Relaxed structures: amorphous Sb10Te85Se5

A learned potential made each cell by melting and quenching, and DFT then relaxed it at 0 K.

A cell of the glass, with its volume free (10 Sb, 5 Se and 85 Te atoms), relaxed in r2SCAN+rVV10:
100
Lattice="15.379 0 0 0 15.379 0 0 0 15.379" pbc="T T T"
Te 4.135 1.644 0.222
Te 14.757 5.297 0.17
Te 5.014 12.83 0.24
Te 0.438 13.854 0.318
Te 12.021 12.659 0.523
Te 1.914 3.967 0.707
Te 3.228 6.428 0.969
Te 0.17 7.942 1.033
Te 4.688 9.236 1.529
Te 12.769 8.128 1.646
Te 13.338 0.924 1.83
Te 9.615 4.955 1.841
Te 10.55 1.334 1.912
Te 6.909 4.346 1.941
Te 9.369 7.72 2.246
Te 2.615 10.813 2.547
Te 13.423 4.9 2.77
Te 4.181 13.263 2.914
Te 4.183 2.116 3.103
Te 9.648 10.942 3.174
Te 6.93 11.912 3.396
Te 6.223 0.247 3.493
Se 5.896 8.088 3.6
Te 14.97 2.799 3.704
Sb 4.418 5.918 3.946
Te 14.838 12.243 4.088
Te 12.308 13.419 4.125
Te 0.874 14.625 4.243
Te 12.935 9.088 4.299
Te 11.109 1.183 4.863
Se 1.379 4.355 5.053
Te 8.619 7.215 5.15
Te 0.142 8.263 5.083
Te 10.964 5.713 5.269
Te 9.411 3.233 5.501
Sb 4.119 9.919 5.564
Te 9.956 10.409 5.846
Te 6.336 4.74 6.021
Sb 14.747 5.69 6.002
Te 3.047 7.312 6.03
Te 7.878 0.494 6.067
Sb 7.236 12.118 6.295
Se 4.648 12.973 6.291
Te 4.278 2.723 6.388
Te 11.213 12.903 6.546
Te 1.403 14.872 6.957
Te 6.394 9.618 7.349
Se 2.241 10.363 7.344
Te 5.692 0.866 7.871
Te 11.826 5.961 8.031
Te 14.296 0.025 8.057
Te 14.479 11.688 8.12
Te 12.978 9.399 8.204
Te 14.74 2.783 8.407
Sb 3.376 12.372 8.492
Te 10.331 3.503 8.593
Te 9.568 0.213 8.671
Te 5.328 5.791 8.709
Te 0.514 5.961 8.735
Te 10.623 10.464 9.322
Te 7.691 13.541 9.431
Sb 2.011 2.953 9.557
Te 7.853 7.252 9.807
Sb 6.992 3.479 9.858
Te 5.395 10.95 9.992
Te 2.453 0.173 10.149
Te 1.362 9.015 10.39
Te 13.732 5.637 10.53
Te 0.306 11.58 10.635
Te 13.131 1.626 11.105
Se 4.94 2.529 11.181
Te 3.836 6.585 11.167
Te 9.991 8.622 11.3
Te 10.919 3.469 11.397
Te 8.65 1.294 11.521
Te 12.087 12.985 11.567
Te 0.115 14.81 11.571
Te 7.929 5.299 11.868
Sb 13.328 8.085 11.972
Te 6.849 14.444 12.069
Te 1.34 3.566 12.241
Te 4.344 12.239 12.413
Te 5.613 8.255 12.754
Sb 4.013 4.265 12.865
Te 0.606 8.27 13.013
Te 9.319 11.427 13.072
Te 12.711 15.19 13.24
Te 3.561 9.857 13.685
Sb 12.721 11.131 13.664
Te 1.798 15.287 13.774
Te 12.218 6.481 13.998
Te 8.057 2.565 14.077
Te 0.143 11.396 14.385
Te 10.868 2.537 14.532
Te 9.012 7.482 14.655
Te 7.608 9.926 14.714
Te 14.03 2.247 14.909
Te 9.536 13.501 14.941
Te 6.32 15.262 15.171
Te 6.094 6.301 15.341

A cell of the glass, with its volume free (10 Sb, 5 Se and 85 Te atoms), relaxed in r2SCAN+rVV10:
100
Lattice="15.3668 0 0 0 15.3668 0 0 0 15.3668" pbc="T T T"
Te 12.246 0.219 0.09
Te 2.288 12.348 0.318
Te 1.301 5.788 0.431
Te 1.713 0.058 0.604
Te 9.576 3.984 0.69
Te 8.218 10.518 0.697
Te 4.811 8.248 1.041
Te 8.475 15.357 1.009
Te 9.192 7.99 1.146
Te 15.038 3.456 1.165
Te 13.358 10.906 1.201
Te 10.665 13.577 1.212
Te 7.008 4.322 1.723
Sb 4.168 0.796 2.11
Te 5.119 12.799 2.255
Te 3.645 3.66 2.368
Te 13.595 0.833 2.527
Te 11.468 4.722 2.623
Sb 0.128 7.517 2.672
Te 7.076 6.96 2.773
Te 3.825 9.466 3.327
Te 11.96 9.302 3.459
Sb 11.28 2.091 3.685
Te 7.115 0.642 3.794
Te 15.198 12.421 3.763
Te 14.54 5.204 3.938
Te 7.198 13.091 4.081
Te 2.384 7.348 4.364
Te 7.698 10.056 4.502
Te 2.41 13.004 4.478
Te 11.086 12.083 4.58
Te 2.835 0.455 4.723
Te 3.257 3.643 5.081
Te 14.1 9.095 5.229
Te 15.21 1.749 5.253
Te 9.971 14.66 5.593
Te 6.107 4.043 5.969
Te 13.625 13.539 5.999
Te 12.678 2.729 6.081
Te 13.257 6.67 6.343
Te 9.337 6.787 6.262
Sb 5.562 9.593 6.345
Te 5.84 0.994 6.481
Te 9.708 10.661 6.57
Se 0.049 15.163 6.939
Te 8.958 3.956 6.979
Te 5.131 13.444 7.132
Te 6.81 7.15 7.338
Te 1.926 11.641 7.551
Te 11.644 15.363 7.67
Te 0.395 4.576 7.891
Te 8.089 1.104 8.128
Te 3.177 7.597 8.065
Te 4.747 4.138 8.442
Te 7.408 12.951 8.587
Te 11.809 7.794 8.664
Te 7.131 9.805 8.698
Te 1.929 2.421 8.872
Te 1.143 9.356 8.917
Te 11.715 10.75 8.996
Te 3.06 13.597 9.295
Te 10.722 13.467 9.686
Te 15.015 1.034 9.864
Te 10.257 4.662 9.992
Te 13.941 4.758 9.957
Te 14.55 11.879 9.994
Sb 6.399 2.519 10.364
Te 13.969 7.481 10.503
Sb 4.577 7.534 10.565
Te 7.67 5.479 10.671
Se 4.912 0.284 10.774
Sb 6.148 13.417 11.139
Te 11.055 1.747 11.194
Se 4.287 10.053 11.181
Te 0.985 13.5 11.621
Te 3.981 3.801 11.79
Te 12.192 14.581 11.773
Te 8.501 10.885 11.899
Se 2.444 7.009 12.002
Te 0.41 2.55 12.209
Te 10.254 8.086 12.205
Te 13.162 10.782 12.241
Sb 1.994 9.571 12.318
Te 11.323 5.422 12.482
Te 8.506 14.128 12.586
Te 8.563 1.609 12.694
Te 3.295 12.752 13.186
Sb 8.377 6.258 13.401
Se 6.151 7.758 13.465
Te 2.72 1.507 13.731
Te 15.088 6.753 13.68
Sb 6.483 10.317 13.748
Te 5.413 4.411 14.142
Te 14.47 12.323 14.148
Te 13.75 2.9 14.153
Te 5.772 1.714 14.715
Te 11.772 9.318 14.789
Te 2.332 9.407 15.24
Te 12.832 6.805 15.313
Te 6.619 13.555 15.267

A cell of the glass, with its volume free (10 Sb, 5 Se and 85 Te atoms), relaxed in r2SCAN+rVV10:
100
Lattice="15.3501 0 0 0 15.3501 0 0 0 15.3501" pbc="T T T"
Te 5.448 13.493 0.033
Te 9.121 2.613 0.087
Te 11.854 8.434 0.138
Te 8.699 10.957 0.166
Te 11.492 13.513 0.151
Se 12.478 0.482 0.328
Te 6.956 4.222 0.418
Te 8.994 7.815 0.447
Te 1.913 12.335 0.712
Te 13.849 4.354 0.851
Te 5.735 10.452 1.073
Te 1.369 1.16 1.423
Te 14.683 11.643 1.399
Te 4.686 6.965 1.728
Sb 1.212 3.979 1.762
Te 2.922 9.941 1.826
Te 0.34 7.686 2.092
Te 13.368 6.326 2.876
Te 13.929 15.11 2.888
Sb 5.056 0.518 3.077
Te 9.138 11.096 3.1
Te 4.238 4.596 3.214
Te 7.168 4.475 3.394
Te 7.604 14.684 3.368
Sb 10.57 1.196 3.54
Te 9.822 8.446 3.566
Te 11.509 13.846 3.562
Te 10.172 5.155 3.848
Te 6.717 7.496 3.782
Te 3.31 13.689 3.797
Te 12.614 9.353 3.887
Te 6.162 10.357 3.99
Se 0.629 3.405 4.252
Te 0.162 9.983 4.402
Te 3.352 9.881 4.92
Se 12.373 2.204 5.234
Te 8.633 0.847 5.546
Sb 2.1 0.947 5.526
Te 4.834 1.938 5.488
Te 1 5.784 5.459
Te 14.513 14.787 5.662
Te 3.69 5.577 6.279
Te 12.158 10.647 6.397
Te 14.837 12.087 6.374
Te 9.943 5.352 6.593
Te 2.957 13.728 6.571
Se 12.833 5.669 6.847
Te 0.423 8.555 6.863
Te 6.864 9.106 6.917
Te 6.015 13.41 6.903
Te 7.052 4.571 6.951
Te 9.93 8.692 6.974
Te 10.868 2.458 7.252
Te 8.773 12.813 7.459
Te 3.972 9.176 7.637
Te 1.358 2.191 8.164
Sb 13.399 7.636 8.294
Te 11.671 14.989 8.319
Te 7.67 1.361 9.122
Te 3.643 5.541 9.11
Sb 7.303 10.992 9.057
Sb 5.405 14.95 9.217
Se 0.223 6.411 9.309
Te 3.194 11.403 9.334
Te 12.011 12.162 9.297
Te 0.516 15.02 9.268
Te 3.797 2.798 9.417
Te 7.347 5.809 9.436
Te 13.24 3.088 9.573
Te 9.665 9.524 9.736
Te 10.012 5.134 9.918
Te 14.703 12.092 10.072
Sb 9.216 14.561 10.102
Sb 13.139 0.503 10.664
Te 4.529 9.602 11.167
Te 1.012 7.795 11.292
Te 15.309 3.58 11.439
Te 6.516 13.504 11.371
Te 2.315 13.031 11.828
Sb 9.177 3.465 12.115
Te 12.707 6.252 12.068
Te 10.472 0.918 12.206
Te 6.042 1.252 12.302
Te 8.331 10.579 12.471
Te 5.738 4.158 12.743
Te 11.843 8.775 12.752
Te 14.493 12.736 12.799
Te 11.633 12.802 12.77
Te 8.4 7.843 13.015
Te 3.342 11.005 13.331
Te 5.536 7.554 13.424
Te 14.106 2.029 13.506
Te 15.193 6.433 13.53
Te 3.104 4.025 13.772
Te 1.204 0.756 14.044
Te 10.938 4.432 14.078
Te 2.824 6.672 14.573
Te 4.692 0.717 14.667
Te 8.402 13.761 15.04
Te 14.866 9.178 15.143

A cell of the glass, with its volume free (10 Sb, 5 Se and 85 Te atoms), relaxed in r2SCAN+rVV10:
100
Lattice="15.347 0 0 0 15.347 0 0 0 15.347" pbc="T T T"
Te 1.401 4.265 0.519
Te 4.808 0.028 0.644
Te 0.829 1.496 0.59
Te 12.053 2.612 0.68
Te 6.089 6.677 0.757
Te 9.6 9.527 0.927
Te 3.646 9.956 0.949
Te 3.256 7.119 1.114
Te 0.078 7.708 1.395
Te 12.256 8.686 1.357
Te 9.857 12.24 1.543
Te 8.108 1.141 1.62
Te 3.473 13.264 1.931
Te 13.753 11.523 2.234
Te 14.379 14.28 2.231
Te 14.581 4.879 2.309
Te 9.484 5.483 2.256
Te 6.397 9.511 2.405
Te 10.399 0.596 3.056
Te 13.92 2.206 3.089
Te 4.807 3.888 3.602
Te 7.921 12.326 3.649
Te 3.103 1.778 3.902
Te 11.642 11.822 4.048
Te 6.935 2.155 4.084
Te 0.081 8.087 4.205
Sb 4.435 10.087 4.408
Te 0.567 11.073 4.441
Te 5.033 13.547 4.44
Se 3.325 7.62 4.546
Te 0.793 14.189 4.477
Te 12.324 5.316 4.559
Sb 8.923 4.238 4.741
Sb 8.164 8.292 4.799
Te 12.673 8.14 5.102
Te 9.117 14.468 5.122
Se 7.018 5.955 5.296
Te 0.323 3.094 5.468
Te 13.041 10.946 6.439
Te 6.297 9.546 6.489
Te 14.142 14.502 6.51
Te 3.292 14.122 6.629
Te 11.024 1.55 6.742
Te 13.881 4.754 6.797
Te 2.246 10.829 6.845
Sb 3.367 1.641 6.858
Te 2.342 8.075 6.928
Te 10.049 7.827 7.041
Se 5.928 1.674 7.292
Te 10.418 10.579 7.357
Te 6.974 12.761 7.371
Te 0.253 1.031 7.927
Te 3.616 4.851 8.02
Te 10.13 3.813 8.233
Sb 6.388 4.203 8.204
Te 14.141 8.167 8.798
Te 7.875 15.029 8.831
Te 12.112 0.331 8.965
Te 10.283 13.55 9.074
Se 6.808 7.174 9.154
Te 7.706 10.978 9.631
Te 2.56 2.983 9.762
Sb 4.427 7.821 9.984
Te 4.862 10.662 9.973
Se 1.035 14.775 9.979
Te 10.536 6.443 10.148
Te 0.799 6.859 10.347
Te 13.492 3.54 10.374
Te 9.226 2.457 10.529
Te 13.311 12.088 10.467
Te 12.501 9.341 10.605
Te 1.699 11.03 10.717
Te 6.409 3.587 11.028
Te 4.391 14.282 11.221
Sb 7.811 6.595 11.625
Sb 7.149 13.795 11.645
Te 14.56 14.866 11.741
Te 3.735 4.645 11.993
Te 11.467 4.617 12.131
Te 8.725 9.404 12.057
Te 11.207 12.8 12.149
Te 1.191 8.853 12.349
Te 14.854 2.263 12.441
Sb 3.726 11.968 12.734
Te 4.967 7.261 12.756
Te 7.619 0.967 13.09
Te 0.449 5.452 13.157
Te 13.229 6.219 13.839
Te 11.908 0.865 13.913
Te 6.776 9.761 14.006
Te 2.908 0.865 14.148
Te 12.869 9.516 14.125
Te 9.718 6.476 14.232
Te 6.428 12.517 14.379
Te 1.746 13.173 14.502
Te 9.51 14.833 14.514
Te 12.573 12.306 14.571
Te 6.091 4.089 14.988
Te 0.994 10.527 15.198
Sb 8.973 3.93 15.276

A cell of the glass, with its volume free (10 Sb, 5 Se and 85 Te atoms), relaxed in r2SCAN+rVV10:
100
Lattice="15.3325 0 0 0 15.3325 0 0 0 15.3325" pbc="T T T"
Te 3.412 5.284 0.298
Te 2.694 8.786 0.463
Te 3.936 13.938 0.472
Sb 11.506 14.474 0.528
Te 12.188 8.644 0.711
Te 3.786 2.538 0.794
Te 11.3 4.336 0.876
Te 9.972 6.924 0.964
Te 7.106 5.178 1.056
Te 0.117 8.004 1.164
Te 8.622 14.121 1.156
Te 14.778 11.469 1.263
Se 12.213 1.2 1.615
Te 8.986 9.775 1.692
Te 7.536 1.125 2.338
Te 0.301 2.024 2.43
Te 6.099 9.909 2.502
Te 12.382 12.381 2.529
Te 0.862 14.581 2.48
Te 13.206 5.223 2.699
Te 6.665 7.36 3.572
Te 3.191 9.734 3.558
Te 3.841 0.102 3.713
Te 6.57 4.123 3.67
Te 9.422 12.242 3.84
Te 9.901 3.283 3.9
Te 3.802 4.212 3.972
Te 6.334 12.339 4.228
Te 12.299 8.761 4.361
Te 3.453 12.762 4.494
Te 0.846 6.741 4.627
Te 3.799 7.076 4.568
Te 11.325 5.622 4.765
Te 6.571 15.251 4.83
Te 0.896 2.525 5.04
Te 0.13 13.985 5.012
Te 12.628 14.456 4.995
Te 14.287 10.657 5.053
Te 9.579 14.51 5.483
Te 10.194 10.063 5.662
Te 13.487 2.905 5.805
Sb 1.037 9.097 6.159
Te 9.2 2.532 6.507
Te 6.448 2.88 6.644
Te 8.411 6.624 6.667
Te 12.917 0.722 7.373
Te 14.196 5.331 7.428
Te 5.992 5.612 7.525
Te 1.503 4.569 7.631
Te 5.146 9.784 7.604
Te 3.092 11.952 7.756
Te 8.122 11.395 8.025
Te 3.958 0.636 8.184
Te 10.537 12.853 8.221
Te 6.246 13.665 8.239
Te 1.373 14.486 8.401
Te 10.236 5.487 8.496
Te 15.045 8.071 8.606
Te 12.472 9.159 8.552
Te 14.381 12.577 8.577
Te 8.251 0.128 8.996
Se 3.148 7.028 9.571
Se 7.218 7.792 10.049
Te 1.463 3.448 10.179
Te 4.31 2.432 10.285
Te 11.049 7.463 10.276
Sb 4.661 9.114 10.33
Te 2.332 11.08 10.347
Te 13.22 2.729 10.485
Sb 7.216 5.193 10.607
Te 11.154 11.883 10.796
Te 10.502 2.43 10.926
Te 13.834 13.726 11.023
Te 6.943 1.225 11.183
Te 1.041 14.976 11.449
Te 14.587 6.452 11.528
Te 6.467 11.646 11.586
Sb 3.938 13.197 11.616
Sb 2.667 5.883 11.86
Te 9.347 13.568 12.166
Se 5.257 5.203 12.383
Sb 8.296 8.557 12.35
Te 9.101 5.884 12.708
Te 14.749 8.986 12.674
Te 10.845 0.413 12.936
Te 2.537 8.688 12.955
Sb 13.442 2.775 13.329
Te 11.964 9.321 13.324
Te 0.869 2.719 13.689
Te 13.007 5.557 13.737
Sb 5.393 2.337 13.823
Te 5.759 14.808 13.883
Te 3.041 11.924 13.986
Te 14.221 12.3 14.013
Se 6.337 8.495 14.093
Te 15.217 15.005 14.12
Sb 6.224 11.073 14.362
Te 9.196 11.408 14.765
Te 7.965 2.852 15.038
Te 0.581 5.304 15.232

A cell of the glass, with its volume free (10 Sb, 5 Se and 85 Te atoms), relaxed in r2SCAN+rVV10:
100
Lattice="15.2943 0 0 0 15.2943 0 0 0 15.2943" pbc="T T T"
Te 12.773 8.567 0.281
Te 8.829 14.471 0.421
Sb 7.677 9.875 0.466
Te 4.851 3.859 0.855
Te 2.706 11.122 0.961
Te 6.513 1.576 1.132
Sb 7.36 5.857 1.235
Te 9.562 7.898 1.207
Te 9.286 3.446 1.367
Te 5.527 8.287 1.51
Te 1.834 0.354 1.554
Te 10.918 0.654 1.819
Te 0.365 12.273 1.83
Te 1.095 4.001 1.948
Te 11.707 4.831 1.898
Sb 1.286 8.155 1.89
Te 5.173 12.826 2.353
Te 8.853 10.908 2.867
Te 14.895 6.048 2.997
Te 14.225 10.185 2.966
Te 11.84 13.506 3.018
Te 15.201 1.639 3.167
Sb 4.143 0.177 3.273
Te 7.772 13.43 3.4
Te 3.757 3.712 3.747
Te 7.463 1.346 4.3
Te 10.728 3.876 4.634
Te 6.85 9.093 4.57
Te 13.865 14.464 4.645
Te 6.406 3.858 4.782
Te 9.678 6.438 4.802
Te 2.708 7.685 4.826
Te 2.514 10.418 5.373
Te 2.747 14.171 5.539
Te 10.626 0.174 5.635
Te 13.333 3.953 5.72
Te 15.048 10.664 5.653
Te 11.508 10.938 5.905
Te 5.338 7.13 5.986
Te 2.335 3.333 6.421
Te 12.813 6.651 6.421
Te 5.284 13.85 6.614
Se 8.376 0.677 6.784
Te 7.833 10.469 6.813
Te 14.987 0.739 7.238
Sb 11.985 13.522 7.282
Te 8.178 6.618 7.427
Te 0.12 6.755 7.4
Se 8.734 4.115 7.564
Te 4.598 4.318 7.758
Te 5.246 1.317 7.883
Te 5.502 11.355 8.043
Te 12.305 9.401 8.127
Te 12.405 1.099 8.44
Se 2.961 7.613 8.837
Te 14.388 11.95 8.781
Sb 1.296 9.745 8.856
Te 1.009 13.952 8.922
Te 1.213 2.599 9.096
Te 9.93 13.154 9.293
Te 9.537 0.672 9.7
Te 14.723 5.381 9.729
Te 9.929 9.426 9.707
Te 6.583 6.345 10.03
Te 8.369 3.517 10.108
Sb 5.313 8.848 10.145
Te 2.89 11.762 10.131
Te 3.395 4.065 10.312
Te 6.136 0.71 10.397
Te 10.539 5.589 10.785
Te 13.267 7.524 10.93
Te 13.608 0.527 11.18
Te 12.277 3.202 11.247
Sb 2.13 6.799 11.228
Te 12.264 12.885 11.385
Te 0.228 9.2 11.493
Te 3.619 15.177 11.461
Te 7.196 12.518 11.724
Te 7.444 9.778 11.917
Te 11.193 10.252 12.097
Se 4.105 8.222 12.373
Te 9.428 0.052 12.973
Te 8.366 2.671 13.143
Te 2.188 3.088 13.174
Te 4.818 3.962 13.219
Te 2.658 11.292 13.187
Sb 10.103 7.038 13.32
Te 1.334 13.742 13.361
Te 14.237 12.207 13.59
Te 7.427 6.005 13.65
Sb 11.138 2.619 13.83
Te 5.033 0.164 13.915
Te 14.365 0.995 14.047
Te 0.87 5.487 13.971
Te 12.173 5.319 14.365
Te 6.233 12.939 14.397
Se 15.198 8.477 14.801
Te 12.913 14.252 15.109
Te 11.616 11.063 15.159
Te 3.054 6.813 15.253
